Relaxed crystal structures

Cs2AgInCl6 (Fm-3m), relaxed in r2SCAN:
{"group": "Fm-3m", "cell": {"a": 10.521}, "sites": [["Cs", "8c", 0.25, 0.25, 0.25], ["Ag", "4a", 0, 0, 0], ["In", "4b", 0.5, 0.5, 0.5], ["Cl", "24e", 0.2588, 0, 0]]}

Cs2NaInF6 (Fm-3m), relaxed in r2SCAN:
{"group": "Fm-3m", "cell": {"a": 8.885}, "sites": [["Cs", "8c", 0.25, 0.25, 0.25], ["Na", "4a", 0, 0, 0], ["In", "4b", 0.5, 0.5, 0.5], ["F", "24e", 0.2644, 0, 0]]}

K2LiInF6 (Fm-3m), relaxed in r2SCAN:
{"group": "Fm-3m", "cell": {"a": 8.209}, "sites": [["K", "8c", 0.25, 0.25, 0.25], ["Li", "4a", 0, 0, 0], ["In", "4b", 0.5, 0.5, 0.5], ["F", "24e", 0.2477, 0, 0]]}
